Relaxed structures from a DFT study of the aqueous equilibrium [MoO2(OH)2(H2O)] + C7H6O3 ⇌ [MoO2(C7H5O3)(OH)(H2O)] + H2O; ligand, in any protonation state: salicylate

They can include metastable forms and fragments. Learned potentials proposed many of the starting structures.

A dissolved species (7 C, 8 H, 1 Mo and 7 O atoms, singlet), relaxed in B3LYP-D4 in a continuum of water:
23
pbc="F F F"
Mo -1.358 -2.13 -0.738
O -1.175 -0.195 -0.943
C -0.569 0.85 -0.39
C -0.809 2.118 -0.955
C -0.21 3.252 -0.421
C 0.649 3.159 0.688
C 0.898 1.917 1.252
C 0.3 0.748 0.73
C 0.57 -0.55 1.334
O 0.091 -1.628 0.941
O 1.388 -0.546 2.373
H -1.476 2.181 -1.817
H -0.412 4.226 -0.874
H 1.116 4.054 1.102
H 1.563 1.831 2.112
O -2.055 -2.475 -2.256
O -0.557 -3.837 -0.397
O -2.659 -2.141 0.368
O 0.755 -1.92 -1.878
H 1.505 -1.457 2.706
H -0.14 -3.952 0.473
H 1.451 -2.477 -1.492
H 1.135 -1.027 -1.917

A dissolved species (7 C, 6 H, 1 Mo and 6 O atoms, singlet), relaxed in B3LYP-D4 in a continuum of water:
20
pbc="F F F"
Mo 2.061 -1.584 -1.208
O 0.215 -1.475 -0.664
C -0.685 -0.608 -0.186
C -2.036 -0.993 -0.218
C -3.017 -0.14 0.277
C -2.677 1.111 0.817
C -1.346 1.499 0.858
C -0.332 0.652 0.357
C 1.068 1.052 0.409
O 2.005 0.375 -0.052
O 1.321 2.207 0.993
H -2.29 -1.969 -0.636
H -4.064 -0.453 0.243
H -3.453 1.775 1.203
H -1.068 2.467 1.275
O 2.054 -3.236 -1.619
O 3.703 -1.596 -0.249
O 2.252 -0.733 -2.668
H 4.009 -0.738 0.093
H 2.281 2.389 0.974

A dissolved species (7 C, 8 H, 1 Mo and 7 O atoms, singlet), relaxed in B3LYP-D4 in a continuum of water:
23
pbc="F F F"
Mo 2.193 0.882 1.2
O 1.183 0.847 -0.483
C 0.012 0.456 -0.972
C -0.123 0.374 -2.372
C -1.329 -0.016 -2.942
C -2.436 -0.337 -2.138
C -2.319 -0.259 -0.758
C -1.105 0.135 -0.154
C -0.995 0.233 1.296
O 0.052 0.506 1.907
O -2.107 0.009 1.976
H 0.741 0.625 -2.99
H -1.412 -0.074 -4.031
H -3.379 -0.645 -2.593
H -3.17 -0.504 -0.123
O 2.057 2.534 1.602
O 2.518 0.214 2.967
O 3.73 0.711 0.478
O 1.94 -1.477 0.89
H -1.93 0.084 2.934
H 2.846 -0.698 3.031
H 1.873 -1.737 -0.044
H 1.157 -1.862 1.318

A dissolved species with 12 outer waters (7 C, 32 H, 1 Mo and 19 O atoms, singlet), relaxed in B3LYP-D4 in a continuum of water:
59
pbc="F F F"
Mo -2.028 0.982 0.698
O -1.316 2.809 0.546
C -0.114 3.382 0.549
C 0.035 4.608 -0.127
C 1.275 5.232 -0.19
C 2.401 4.66 0.428
C 2.259 3.469 1.127
C 1.012 2.815 1.203
C 0.873 1.578 1.977
O -0.161 0.877 1.96
O 1.889 1.234 2.717
H -0.84 5.037 -0.617
H 1.373 6.176 -0.734
H 3.374 5.151 0.369
H 3.118 3.021 1.626
O -3.155 1.033 -0.585
O -1.765 -0.916 0.778
O -2.967 1.229 2.108
O -0.375 0.693 -0.921
H 1.733 0.324 3.182
H -1.073 -1.327 1.372
H 0.444 0.212 -0.598
H -0.047 1.475 -1.443
O -0.012 -2.382 2.17
H 0.441 -2.79 1.396
H -0.649 -3.061 2.512
O 0.514 2.582 -2.607
H 1.242 3.132 -2.281
H 0.912 1.965 -3.266
O -1.433 -2.712 -1.284
H -1.598 -2.039 -0.58
H -1.308 -2.172 -2.095
O 1.811 -0.538 -0.093
H 1.756 -1.493 -0.303
H 2.5 -0.132 -0.661
O -3.785 -4.08 -0.949
H -3.591 -5.025 -0.858
H -2.919 -3.659 -1.174
O 1.542 -1.022 3.872
H 2.383 -1.493 3.982
H 0.993 -1.588 3.261
O -1.997 -4.031 3.049
H -2.713 -3.622 2.495
H -1.941 -4.952 2.752
O -0.929 -0.745 -3.191
H -1.74 -0.427 -3.616
H -0.833 -0.199 -2.371
O 1.247 0.572 -4.353
H 2.055 0.075 -4.156
H 0.512 0.005 -4.019
O 1.05 -3.198 -0.253
H 1.444 -4.05 -0.49
H 0.182 -3.146 -0.73
O -3.814 -2.697 1.488
H -3.19 -1.98 1.239
H -3.897 -3.231 0.664
O 3.488 1.137 -1.564
H 2.988 1.301 -2.38
H 3.342 1.937 -1.033

A dissolved species with 12 outer waters (7 C, 32 H, 1 Mo and 19 O atoms, singlet), relaxed in B3LYP-D4 in a continuum of water:
59
pbc="F F F"
Mo -1.61 0.384 -0.574
O -1.025 2.246 -0.795
C -0.35 3.186 -0.145
C -0.218 4.443 -0.768
C 0.5 5.463 -0.156
C 1.111 5.261 1.094
C 0.987 4.03 1.721
C 0.254 2.981 1.124
C 0.116 1.697 1.806
O -0.587 0.762 1.372
O 0.767 1.542 2.932
H -0.686 4.587 -1.744
H 0.591 6.429 -0.657
H 1.678 6.065 1.568
H 1.452 3.86 2.692
O -1.974 0.103 -2.224
O -1.38 -1.413 0.019
O -3.119 0.721 0.177
O 0.642 0.053 -1.033
H 0.691 0.574 3.237
H -1.498 -1.627 0.984
H 1.139 -0.372 -0.272
H 1.179 0.852 -1.297
O 2.038 -1.108 0.916
H 1.609 -1.082 1.795
H 2.048 -2.069 0.672
O -3.448 0.244 2.915
H -3.042 0.962 3.423
H -3.382 0.53 1.977
O 0.689 -1.003 3.449
H 0.997 -1.379 4.287
H -0.207 -1.389 3.27
O -0.483 0.357 -4.585
H -1.143 0.327 -3.861
H 0.158 -0.334 -4.304
O -1.761 -1.851 2.662
H -2.403 -1.112 2.846
H -2.202 -2.665 2.95
O 0.658 2.775 -4.031
H 0.259 1.904 -4.294
H 1.148 3.076 -4.811
O 2.149 2.106 -1.864
H 1.666 2.394 -2.682
H 2.986 1.738 -2.184
O 1.026 -1.57 -3.226
H 1.973 -1.728 -3.359
H 0.966 -0.986 -2.429
O -0.269 -3.371 -1.501
H -0.682 -2.646 -0.969
H 0.157 -2.911 -2.256
O 1.915 -3.749 0.204
H 1.198 -3.661 -0.467
H 1.44 -4.124 0.98
O -1.196 -5.543 -0.045
H -2.165 -5.512 -0.05
H -0.916 -4.85 -0.684
O 0.184 -4.708 2.199
H -0.415 -5.008 1.473
H -0.208 -3.882 2.521
